Relaxed structures from a DFT study of these cases:
- tetrakis(dimethylamido)hafnium adsorbed on a full inhibitor layer of butylphosphonic acid (bound by BuPO3H2 → PC4H10O3* + ½ H2; 5.6 per nm²) on bare TiN(100)
- the reaction [C4H9O3P]H* + Hf(NMe2)4 → [C4H9O3P]Hf(NMe2)3* + HNMe2 (Hf(NMe2)4 = tetrakis(dimethylamido)hafnium) at a full inhibitor layer of butylphosphonic acid (bound by BuPO3H2 → PC4H10O3* + ½ H2; 5.6 per nm²) on bare TiN(100)
- the reaction Hf(NMe2)4 → C8H23HfN4* + H* (by C-H scission, on the surface's metal atoms; Hf(NMe2)4 = tetrakis(dimethylamido)hafnium) at a full inhibitor layer of butylphosphonic acid (bound by BuPO3H2 → PC4H10O3* + ½ H2; 5.6 per nm²) on bare TiN(100)
- tetrakis(dimethylamido)hafnium adsorbed on a full inhibitor layer of butylphosphonic acid (bound by BuPO3H2 → PC4H10O3* + ½ H2; 5.6 per nm²), less one molecule per cell, on bare TiN(100)
- the reaction [C4H9O3P]H* + Hf(NMe2)4 → [C4H9O3P]Hf(NMe2)3* + HNMe2 (Hf(NMe2)4 = tetrakis(dimethylamido)hafnium) at a full inhibitor layer of butylphosphonic acid (bound by BuPO3H2 → PC4H10O3* + ½ H2; 5.6 per nm²), less one molecule per cell, on bare TiN(100)
- the reaction Hf(NMe2)4 → C8H23HfN4* + H* (by C-H scission, on the surface's metal atoms; Hf(NMe2)4 = tetrakis(dimethylamido)hafnium) at a full inhibitor layer of butylphosphonic acid (bound by BuPO3H2 → PC4H10O3* + ½ H2; 5.6 per nm²), less one molecule per cell, on bare TiN(100)

They can include metastable forms and reference structures, such as a clean host or a free molecule. Learned potentials proposed many of the starting structures, and made any amorphous part.

A slab (C48H124HfN84O30P10Ti80), relaxed in r2SCAN+rVV10 with the first 80 atoms held:
377
Lattice="13.3585 0 0 0 13.3585 0 0 0 35" pbc="T T F"
N 0 0 6
N 6.679 0 6
Ti 4.676 0.668 6
Ti 11.355 0.668 6
N 2.672 1.336 6
N 9.351 1.336 6
Ti 0.668 2.004 6
Ti 7.347 2.004 6
N 5.343 2.672 6
N 12.023 2.672 6
Ti 3.34 3.34 6
Ti 10.019 3.34 6
N 1.336 4.008 6
N 8.015 4.008 6
Ti 6.011 4.676 6
Ti 12.691 4.676 6
N 4.008 5.343 6
N 10.687 5.343 6
Ti 2.004 6.011 6
Ti 8.683 6.011 6
N 0 6.679 6
N 6.679 6.679 6
Ti 4.676 7.347 6
Ti 11.355 7.347 6
N 2.672 8.015 6
N 9.351 8.015 6
Ti 0.668 8.683 6
Ti 7.347 8.683 6
N 5.343 9.351 6
N 12.023 9.351 6
Ti 3.34 10.019 6
Ti 10.019 10.019 6
N 1.336 10.687 6
N 8.015 10.687 6
Ti 6.011 11.355 6
Ti 12.691 11.355 6
N 4.008 12.023 6
N 10.687 12.023 6
Ti 2.004 12.691 6
Ti 8.683 12.691 6
Ti 0 0 8.112
Ti 6.679 0 8.112
N 4.676 0.668 8.112
N 11.355 0.668 8.112
Ti 2.672 1.336 8.112
Ti 9.351 1.336 8.112
N 0.668 2.004 8.112
N 7.347 2.004 8.112
Ti 5.343 2.672 8.112
Ti 12.023 2.672 8.112
N 3.34 3.34 8.112
N 10.019 3.34 8.112
Ti 1.336 4.008 8.112
Ti 8.015 4.008 8.112
N 6.011 4.676 8.112
N 12.691 4.676 8.112
Ti 4.008 5.343 8.112
Ti 10.687 5.343 8.112
N 2.004 6.011 8.112
N 8.683 6.011 8.112
Ti 0 6.679 8.112
Ti 6.679 6.679 8.112
N 4.676 7.347 8.112
N 11.355 7.347 8.112
Ti 2.672 8.015 8.112
Ti 9.351 8.015 8.112
N 0.668 8.683 8.112
N 7.347 8.683 8.112
Ti 5.343 9.351 8.112
Ti 12.023 9.351 8.112
N 3.34 10.019 8.112
N 10.019 10.019 8.112
Ti 1.336 10.687 8.112
Ti 8.015 10.687 8.112
N 6.011 11.355 8.112
N 12.691 11.355 8.112
Ti 4.008 12.023 8.112
Ti 10.687 12.023 8.112
N 2.004 12.691 8.112
N 8.683 12.691 8.112
Ti 4.675 0.672 10.229
Ti 11.357 0.665 10.222
Ti 0.667 2.008 10.229
Ti 7.349 2.001 10.222
Ti 3.342 3.337 10.222
Ti 10.018 3.344 10.229
Ti 6.011 4.68 10.229
Ti 12.693 4.673 10.222
Ti 2.003 6.015 10.229
Ti 8.685 6.009 10.222
Ti 4.678 7.344 10.222
Ti 11.354 7.351 10.229
Ti 0.67 8.68 10.222
Ti 7.347 8.687 10.229
Ti 3.339 10.023 10.229
Ti 10.021 10.016 10.222
Ti 6.013 11.352 10.222
Ti 12.69 11.359 10.229
Ti 2.006 12.688 10.222
Ti 8.682 12.695 10.229
N 0.002 0.002 10.256
N 6.679 0 10.255
N 2.671 1.335 10.255
N 9.353 1.338 10.256
N 5.346 2.673 10.256
N 12.022 2.671 10.255
N 1.338 4.009 10.256
N 8.014 4.007 10.256
N 4.007 5.343 10.256
N 10.689 5.345 10.256
N -0.001 6.679 10.255
N 6.681 6.681 10.256
N 2.674 8.017 10.256
N 9.35 8.015 10.256
N 5.343 9.35 10.256
N 12.025 9.353 10.256
N 1.335 10.686 10.255
N 8.017 10.688 10.256
N 4.01 12.024 10.256
N 10.686 12.022 10.255
N 4.669 0.685 12.304
N 11.361 0.652 12.284
N 0.661 2.021 12.303
N 7.354 1.987 12.285
N 3.346 3.323 12.284
N 10.012 3.357 12.304
N 6.004 4.692 12.305
N 12.697 4.659 12.284
N 1.997 6.028 12.304
N 8.689 5.995 12.285
N 4.682 7.331 12.284
N 11.348 7.364 12.304
N 0.674 8.666 12.284
N 7.34 8.7 12.305
N 3.333 10.036 12.304
N 10.025 10.002 12.284
N 6.018 11.338 12.284
N 12.684 11.371 12.304
N 2.01 12.674 12.284
N 8.676 12.707 12.304
Ti -0.001 0.003 12.358
Ti 6.685 0.001 12.376
Ti 2.678 1.337 12.374
Ti 9.35 1.339 12.358
Ti 5.343 2.674 12.36
Ti 12.029 2.673 12.374
Ti 1.335 4.01 12.359
Ti 8.02 4.009 12.376
Ti 4.013 5.344 12.376
Ti 10.686 5.346 12.358
Ti 0.005 6.68 12.375
Ti 6.679 6.682 12.359
Ti 2.671 8.018 12.358
Ti 9.356 8.016 12.376
Ti 5.349 9.352 12.376
Ti 12.022 9.353 12.358
Ti 1.341 10.687 12.375
Ti 8.015 10.69 12.359
Ti 4.007 12.025 12.359
Ti 10.692 12.024 12.376
O 2.495 1.208 14.35
O 11.847 2.545 14.349
O 0.201 0.1 14.442
O 9.553 1.435 14.442
O 5.546 2.77 14.446
O 7.838 3.88 14.353
O 1.535 4.107 14.444
O 3.829 5.215 14.352
O 10.887 5.442 14.443
O 13.181 6.551 14.351
O 6.879 6.779 14.445
O 9.173 7.887 14.353
O 2.872 8.113 14.443
O 5.166 9.222 14.352
O 12.222 9.448 14.442
O 1.158 10.555 14.351
O 8.216 10.787 14.445
O 10.51 11.896 14.351
O 4.209 12.12 14.443
O 6.503 13.229 14.351
P 1.312 0.825 15.223
P 10.663 2.163 15.222
P 6.655 3.498 15.226
P 2.644 4.835 15.224
P 11.997 6.17 15.224
P 7.989 7.506 15.226
P 3.981 8.84 15.224
P 13.332 10.175 15.223
P 9.326 11.515 15.225
P 5.319 12.847 15.224
H 8.924 0.255 15.29
H 4.917 1.587 15.291
H 0.908 2.922 15.292
H 10.258 4.261 15.288
H 6.25 5.596 15.292
H 2.242 6.933 15.289
H 11.592 8.268 15.288
H 7.588 9.605 15.292
H 3.579 10.939 15.288
H 12.93 12.274 15.286
O 4.767 0.796 15.891
O 0.761 2.131 15.893
O 10.11 3.469 15.889
O 6.102 4.805 15.894
O 2.092 6.142 15.891
O 11.443 7.477 15.89
O 7.438 8.814 15.894
O 3.428 10.148 15.89
O 12.78 11.483 15.888
O 8.774 12.823 15.892
H 11.321 0.165 16.297
H 7.321 1.503 16.298
H 3.308 2.84 16.298
H 12.659 4.174 16.301
H 8.652 5.51 16.299
H 4.643 6.845 16.298
H 0.633 8.179 16.3
H 9.991 9.52 16.302
H 5.984 10.85 16.295
H 1.98 12.184 16.281
C 11.2 1.198 16.63
C 7.188 2.534 16.637
C 3.176 3.871 16.636
C 12.53 5.206 16.636
C 8.522 6.541 16.637
C 4.515 7.876 16.636
C 0.505 9.211 16.636
C 9.861 10.552 16.637
C 5.853 11.881 16.634
C 1.848 13.212 16.627
H 12.198 1.584 16.848
H 2.842 0.244 16.856
H 8.182 2.925 16.867
H 4.171 4.262 16.862
H 0.167 5.596 16.86
H 9.518 6.931 16.861
H 5.51 8.266 16.86
H 1.501 9.6 16.858
H 10.857 10.943 16.859
H 6.847 12.272 16.858
H 9.328 0.903 17.681
H 5.3 2.235 17.654
H 1.296 3.563 17.667
H 10.652 4.901 17.671
H 6.645 6.232 17.674
H 2.636 7.571 17.671
H 11.989 8.9 17.675
H 7.988 10.24 17.678
H 3.98 11.557 17.672
H 13.326 12.898 17.656
C 10.333 1.273 17.887
C 6.305 2.588 17.885
C 2.299 3.929 17.887
C 11.655 5.271 17.888
C 7.648 6.599 17.891
C 3.64 7.938 17.888
C 12.989 9.276 17.889
C 8.989 10.617 17.891
C 4.978 11.938 17.887
C 0.971 13.258 17.879
H 0.873 0.936 18.221
H 10.232 2.318 18.2
H 6.212 3.626 18.224
H 2.197 4.97 18.215
H 11.55 6.313 18.209
H 7.547 7.64 18.219
H 3.538 8.98 18.213
H 12.879 10.32 18.204
H 8.879 11.66 18.208
H 4.863 12.98 18.206
H 7.062 0.719 18.621
H 3.068 2.074 18.642
H 1.751 11.395 18.607
H 12.419 3.421 18.668
H 8.42 4.745 18.651
H 4.407 6.085 18.654
H 0.41 7.436 18.673
H 9.772 8.776 18.676
H 5.771 10.101 18.663
H 11.075 12.781 18.69
C 10.941 0.46 19.023
C 6.886 1.732 19.006
C 2.901 3.095 19.011
C 12.256 4.448 19.022
C 8.254 5.767 19.016
C 4.242 7.108 19.017
C 0.24 8.462 19.024
C 9.599 9.802 19.026
C 5.592 11.123 19.02
C 1.571 12.407 18.993
H 11.947 0.839 19.237
H 7.871 2.121 19.287
H 3.892 3.489 19.259
H 13.249 4.842 19.266
H 9.245 6.162 19.261
H 5.234 7.502 19.263
H 1.23 8.864 19.264
H 10.587 10.208 19.269
H 6.578 11.533 19.263
H 2.555 12.805 19.26
H 5.004 1.266 19.981
H 13.078 11.891 20.006
H 9.101 0.093 20.116
H 1.061 2.609 20.06
H 10.408 3.997 20.071
H 6.413 5.295 20.066
H 2.396 6.644 20.061
H 11.757 8 20.079
H 7.761 9.321 20.078
H 3.754 10.638 20.068
C 5.992 1.659 20.236
C 0.694 12.332 20.233
C 10.104 0.495 20.291
C 2.042 3.047 20.266
C 11.394 4.425 20.275
C 7.396 5.725 20.273
C 3.38 7.072 20.27
C 12.74 8.434 20.281
C 8.735 9.777 20.278
C 4.732 11.081 20.275
H 8.554 10.79 20.647
H 0.513 13.327 20.647
H 9.987 1.52 20.653
H 5.85 2.647 20.682
H 1.876 4.05 20.67
H 11.238 5.434 20.666
H 7.238 6.729 20.677
H 3.222 8.078 20.67
H 12.58 9.443 20.672
H 4.561 12.086 20.67
H 6.423 1.009 21
H 2.517 2.449 21.047
H 1.161 11.726 21.014
H 11.856 3.83 21.066
H 7.867 5.123 21.054
H 3.846 6.472 21.055
H 13.211 7.843 21.07
H 9.213 9.212 21.082
H 5.207 10.491 21.061
H 10.558 13.275 21.097
H 8.355 2.591 21.911
H 11.086 11.247 21.92
H 12.424 1.631 22.145
H 0.737 1.248 22.586
H 8.177 1.047 22.75
H 0.131 2.903 22.765
H 9.948 4.248 22.767
H 12.467 11.981 22.756
C 13.216 1.841 22.877
C 8.36 2.114 22.904
C 11.488 11.522 22.91
H 8.762 11.685 22.873
H 7.504 2.527 23.461
H 11.636 10.581 23.464
N 9.61 2.327 23.595
N 10.611 12.426 23.613
C 9.9 3.739 23.742
C 9.29 11.866 23.821
N 12.779 1.528 24.222
H 10.866 3.888 24.238
H 9.133 4.255 24.341
Hf 10.852 0.923 24.413
H 9.331 10.91 24.366
H 8.668 12.547 24.417
H 1.355 1.188 25.001
C 0.453 1.787 25.199
H 0.762 2.844 25.193
H 0.097 1.544 26.201
N 10.464 0.811 26.404
H 11.224 12.216 26.544
H 9.6 2.713 26.612
C 9.845 1.836 27.216
C 10.768 12.982 27.177
H 9.863 12.548 27.63
H 8.912 1.479 27.679
H 10.506 2.162 28.032
H 11.468 13.199 27.997

A slab (C48H124HfN84O30P10Ti80), relaxed in r2SCAN+rVV10 with the first 80 atoms held:
377
Lattice="13.3585 0 0 0 13.3585 0 0 0 35" pbc="T T F"
N 0 0 6
N 6.679 0 6
Ti 4.676 0.668 6
Ti 11.355 0.668 6
N 2.672 1.336 6
N 9.351 1.336 6
Ti 0.668 2.004 6
Ti 7.347 2.004 6
N 5.343 2.672 6
N 12.023 2.672 6
Ti 3.34 3.34 6
Ti 10.019 3.34 6
N 1.336 4.008 6
N 8.015 4.008 6
Ti 6.011 4.676 6
Ti 12.691 4.676 6
N 4.008 5.343 6
N 10.687 5.343 6
Ti 2.004 6.011 6
Ti 8.683 6.011 6
N 0 6.679 6
N 6.679 6.679 6
Ti 4.676 7.347 6
Ti 11.355 7.347 6
N 2.672 8.015 6
N 9.351 8.015 6
Ti 0.668 8.683 6
Ti 7.347 8.683 6
N 5.343 9.351 6
N 12.023 9.351 6
Ti 3.34 10.019 6
Ti 10.019 10.019 6
N 1.336 10.687 6
N 8.015 10.687 6
Ti 6.011 11.355 6
Ti 12.691 11.355 6
N 4.008 12.023 6
N 10.687 12.023 6
Ti 2.004 12.691 6
Ti 8.683 12.691 6
Ti 0 0 8.112
Ti 6.679 0 8.112
N 4.676 0.668 8.112
N 11.355 0.668 8.112
Ti 2.672 1.336 8.112
Ti 9.351 1.336 8.112
N 0.668 2.004 8.112
N 7.347 2.004 8.112
Ti 5.343 2.672 8.112
Ti 12.023 2.672 8.112
N 3.34 3.34 8.112
N 10.019 3.34 8.112
Ti 1.336 4.008 8.112
Ti 8.015 4.008 8.112
N 6.011 4.676 8.112
N 12.691 4.676 8.112
Ti 4.008 5.343 8.112
Ti 10.687 5.343 8.112
N 2.004 6.011 8.112
N 8.683 6.011 8.112
Ti 0 6.679 8.112
Ti 6.679 6.679 8.112
N 4.676 7.347 8.112
N 11.355 7.347 8.112
Ti 2.672 8.015 8.112
Ti 9.351 8.015 8.112
N 0.668 8.683 8.112
N 7.347 8.683 8.112
Ti 5.343 9.351 8.112
Ti 12.023 9.351 8.112
N 3.34 10.019 8.112
N 10.019 10.019 8.112
Ti 1.336 10.687 8.112
Ti 8.015 10.687 8.112
N 6.011 11.355 8.112
N 12.691 11.355 8.112
Ti 4.008 12.023 8.112
Ti 10.687 12.023 8.112
N 2.004 12.691 8.112
N 8.683 12.691 8.112
Ti 4.675 0.67 10.229
Ti 11.356 0.666 10.222
Ti 0.668 2.006 10.228
Ti 7.348 2.002 10.223
Ti 3.341 3.338 10.223
Ti 10.018 3.342 10.229
Ti 6.011 4.678 10.229
Ti 12.692 4.674 10.222
Ti 2.004 6.014 10.229
Ti 8.684 6.009 10.223
Ti 4.677 7.345 10.223
Ti 11.354 7.35 10.229
Ti 0.669 8.681 10.223
Ti 7.347 8.686 10.229
Ti 3.339 10.021 10.229
Ti 10.02 10.017 10.223
Ti 6.013 11.353 10.223
Ti 12.69 11.357 10.229
Ti 2.005 12.688 10.223
Ti 8.683 12.693 10.229
N 0.002 0.001 10.256
N 6.679 -0.001 10.255
N 2.672 1.335 10.255
N 9.352 1.337 10.256
N 5.345 2.673 10.257
N 12.022 2.671 10.255
N 1.337 4.009 10.257
N 8.015 4.007 10.255
N 4.007 5.343 10.255
N 10.688 5.345 10.256
N 0 6.679 10.255
N 6.681 6.68 10.257
N 2.673 8.016 10.257
N 9.351 8.015 10.256
N 5.343 9.35 10.255
N 12.024 9.352 10.257
N 1.336 10.686 10.255
N 8.017 10.688 10.257
N 4.009 12.024 10.257
N 10.687 12.022 10.255
N 4.669 0.684 12.305
N 11.361 0.651 12.285
N 0.662 2.02 12.305
N 7.354 1.987 12.286
N 3.346 3.323 12.286
N 10.012 3.356 12.304
N 6.005 4.692 12.306
N 12.697 4.659 12.285
N 1.997 6.027 12.305
N 8.689 5.994 12.286
N 4.682 7.33 12.286
N 11.348 7.363 12.305
N 0.674 8.666 12.285
N 7.34 8.699 12.306
N 3.333 10.035 12.306
N 10.025 10.002 12.286
N 6.018 11.338 12.286
N 12.684 11.371 12.305
N 2.01 12.674 12.285
N 8.676 12.707 12.305
Ti 0 0.002 12.359
Ti 6.685 0 12.374
Ti 2.677 1.336 12.373
Ti 9.351 1.338 12.359
Ti 5.343 2.674 12.36
Ti 12.028 2.672 12.372
Ti 1.335 4.01 12.36
Ti 8.02 4.008 12.375
Ti 4.013 5.343 12.375
Ti 10.686 5.346 12.359
Ti 0.005 6.679 12.374
Ti 6.679 6.681 12.36
Ti 2.671 8.017 12.359
Ti 9.356 8.015 12.375
Ti 5.349 9.351 12.374
Ti 12.022 9.353 12.359
Ti 1.341 10.687 12.374
Ti 8.015 10.689 12.36
Ti 4.007 12.025 12.36
Ti 10.692 12.023 12.374
O 11.848 2.546 14.348
O 0.202 0.099 14.444
O 2.497 1.208 14.35
O 9.553 1.435 14.443
O 5.546 2.769 14.447
O 7.839 3.88 14.352
O 1.535 4.106 14.446
O 3.83 5.215 14.352
O 10.887 5.442 14.445
O 13.181 6.551 14.352
O 6.879 6.778 14.447
O 9.173 7.885 14.353
O 2.873 8.112 14.445
O 5.167 9.221 14.352
O 12.223 9.448 14.445
O 1.16 10.555 14.352
O 8.218 10.785 14.447
O 10.511 11.896 14.352
O 4.209 12.12 14.446
O 6.503 13.228 14.352
P 1.314 0.825 15.224
P 10.665 2.163 15.221
P 6.656 3.498 15.227
P 2.645 4.835 15.225
P 11.997 6.17 15.225
P 7.99 7.505 15.227
P 3.983 8.84 15.225
P 13.334 10.175 15.225
P 9.327 11.515 15.226
P 5.32 12.847 15.225
H 8.925 0.255 15.29
H 4.92 1.587 15.293
H 0.912 2.923 15.293
H 10.261 4.261 15.289
H 6.252 5.596 15.293
H 2.244 6.934 15.29
H 11.595 8.269 15.289
H 7.591 9.604 15.293
H 3.582 10.939 15.291
H 12.934 12.275 15.289
O 4.769 0.796 15.894
O 0.764 2.131 15.894
O 10.112 3.469 15.89
O 6.102 4.804 15.894
O 2.093 6.143 15.891
O 11.444 7.477 15.89
O 7.439 8.813 15.894
O 3.43 10.147 15.892
O 12.783 11.483 15.89
O 8.774 12.823 15.891
H 11.32 0.162 16.291
H 7.319 1.501 16.297
H 3.304 2.838 16.299
H 12.656 4.173 16.3
H 8.652 5.507 16.3
H 4.641 6.841 16.297
H 0.631 8.176 16.299
H 9.99 9.519 16.3
H 5.981 10.847 16.295
H 1.976 12.182 16.283
C 11.202 1.195 16.627
C 7.191 2.532 16.637
C 3.177 3.87 16.636
C 12.531 5.205 16.636
C 8.524 6.539 16.638
C 4.517 7.873 16.635
C 0.507 9.209 16.636
C 9.864 10.551 16.636
C 5.854 11.879 16.634
C 1.849 13.211 16.628
H 12.203 1.578 16.842
H 2.846 0.239 16.854
H 8.187 2.919 16.863
H 4.173 4.257 16.861
H 0.17 5.592 16.858
H 9.521 6.927 16.86
H 5.515 8.259 16.857
H 1.505 9.595 16.858
H 10.861 10.94 16.856
H 6.851 12.266 16.856
H 9.333 0.901 17.682
H 5.304 2.239 17.659
H 1.297 3.568 17.672
H 10.655 4.902 17.676
H 6.65 6.229 17.68
H 2.641 7.572 17.676
H 11.992 8.901 17.678
H 7.992 10.244 17.68
H 3.981 11.563 17.676
H 13.327 12.905 17.659
C 10.339 1.27 17.885
C 6.311 2.589 17.887
C 2.301 3.933 17.889
C 11.658 5.273 17.89
C 7.653 6.599 17.894
C 3.645 7.937 17.89
C 12.993 9.275 17.891
C 8.994 10.616 17.892
C 4.982 11.939 17.889
C 0.974 13.262 17.881
H 0.88 0.941 18.22
H 10.239 2.315 18.199
H 6.222 3.627 18.225
H 2.202 4.974 18.215
H 11.554 6.316 18.207
H 7.549 7.641 18.217
H 3.546 8.979 18.215
H 12.886 10.319 18.206
H 8.89 11.659 18.213
H 4.872 12.982 18.209
H 7.061 0.717 18.625
H 1.743 11.397 18.619
H 3.066 2.078 18.65
H 12.422 3.425 18.677
H 8.43 4.75 18.663
H 4.409 6.083 18.658
H 0.407 7.432 18.675
H 9.776 8.771 18.669
H 5.762 10.096 18.665
H 11.083 12.778 18.687
C 10.951 0.458 19.02
C 6.892 1.733 19.007
C 2.904 3.1 19.015
C 12.262 4.454 19.025
C 8.262 5.774 19.023
C 4.249 7.107 19.018
C 0.244 8.46 19.026
C 9.603 9.795 19.024
C 5.595 11.121 19.02
C 1.57 12.413 18.998
H 11.957 0.836 19.232
H 7.88 2.117 19.284
H 3.898 3.492 19.258
H 13.256 4.848 19.264
H 9.252 6.173 19.265
H 5.243 7.499 19.261
H 1.237 8.857 19.262
H 10.591 10.199 19.272
H 6.586 11.522 19.257
H 2.558 12.807 19.262
H 5.011 1.282 19.991
H 13.079 11.911 20.02
H 9.114 0.089 20.119
H 1.067 2.624 20.074
H 10.42 4.003 20.087
H 6.425 5.297 20.079
H 2.405 6.652 20.071
H 11.762 8.01 20.087
H 7.764 9.307 20.07
H 3.758 10.657 20.08
C 6.002 1.67 20.241
C 0.696 12.353 20.241
C 10.117 0.495 20.29
C 2.05 3.062 20.273
C 11.404 4.44 20.283
C 7.405 5.737 20.281
C 3.391 7.077 20.276
C 12.748 8.439 20.286
C 8.736 9.763 20.275
C 4.741 11.091 20.28
H 9.999 1.521 20.647
H 8.553 10.774 20.648
H 0.516 13.353 20.644
H 5.867 2.661 20.683
H 1.886 4.068 20.671
H 11.244 5.454 20.661
H 7.239 6.744 20.675
H 3.238 8.085 20.672
H 12.595 9.449 20.676
H 4.582 12.099 20.672
H 6.432 1.021 21.007
H 1.162 11.755 21.029
H 2.526 2.469 21.057
H 11.874 3.858 21.079
H 7.881 5.146 21.068
H 3.859 6.478 21.06
H 13.218 7.845 21.074
H 9.213 9.194 21.077
H 5.215 10.498 21.066
H 10.576 13.279 21.097
H 8.442 2.717 21.856
H 11.049 11.249 21.905
H 12.439 1.709 22.151
H 0.739 1.264 22.581
H 8.202 1.158 22.65
C 8.409 2.215 22.838
H 0.172 2.923 22.842
H 10.039 4.316 22.81
H 8.705 11.83 22.753
H 12.428 11.895 22.815
C 13.231 1.863 22.897
C 11.418 11.492 22.916
H 7.549 2.637 23.382
H 11.483 10.541 23.467
N 9.646 2.376 23.564
N 10.564 12.44 23.588
C 9.202 11.963 23.727
C 9.964 3.776 23.766
N 12.776 1.49 24.22
H 10.925 3.887 24.28
H 9.158 11 24.258
H 8.596 12.673 24.307
Hf 10.835 0.928 24.392
H 9.199 4.289 24.371
H 1.335 1.057 24.994
C 0.448 1.67 25.217
H 0.787 2.717 25.271
H 0.076 1.383 26.202
N 10.451 0.799 26.384
H 10.876 12.108 26.532
H 9.913 2.821 26.58
C 9.991 1.913 27.185
C 10.546 12.94 27.161
H 8.998 1.721 27.622
H 9.578 12.663 27.607
H 10.678 2.124 28.019
H 11.265 13.042 27.988
